Relaxed crystal structures

LaNbN2 (P63/mmc), relaxed in r2SCAN:
{"group": "P6_3/mmc", "cell": {"a": 3.25, "c": 11.774}, "sites": [["La", "2a", 0, 0, 0], ["Nb", "2d", "1/3", "2/3", 0.75], ["N", "4f", "1/3", "2/3", 0.1436]]}
